Relaxed structures: NiIn with Zn on 1 of 12 Ni sites and Al on 1 of 12 In sites

The cell and atoms relaxed within their starting symmetry. The learned potential PET-MAD chose the sites of any additives.

The crystal (AlIn11Ni11Zn), relaxed in r2SCAN:
24
Lattice="6.7589 0.0111 -0.039 -1.2334 6.6432 0.0452 -2.8147 -3.2755 9.0735" pbc="T T T"
In 2.783 3.313 0.019
In 3.278 0 1.4
In -0.617 3.43 1.459
Ni 0.932 -0.766 2.253
Zn -1.012 0.848 2.275
Ni 3.814 2.465 2.259
Ni 1.751 4.174 2.28
In 1.468 1.697 3.083
In 4.121 4.917 3.084
Ni -0.053 0.049 4.528
In 0.705 5.01 4.55
In -2.041 1.731 4.642
Ni 2.717 3.37 4.594
In -1.409 -1.618 6.093
In 1.314 1.706 6.096
Ni 0.94 -0.862 6.82
Ni 1.647 4.167 6.824
Ni -1.013 0.925 6.856
Ni -2.972 2.559 6.856
In 3.339 0.026 7.523
Al -0.643 3.362 7.576
Ni 1.93 -1.682 9.032
Ni -1.993 1.738 9.019
In 2.739 3.345 8.997
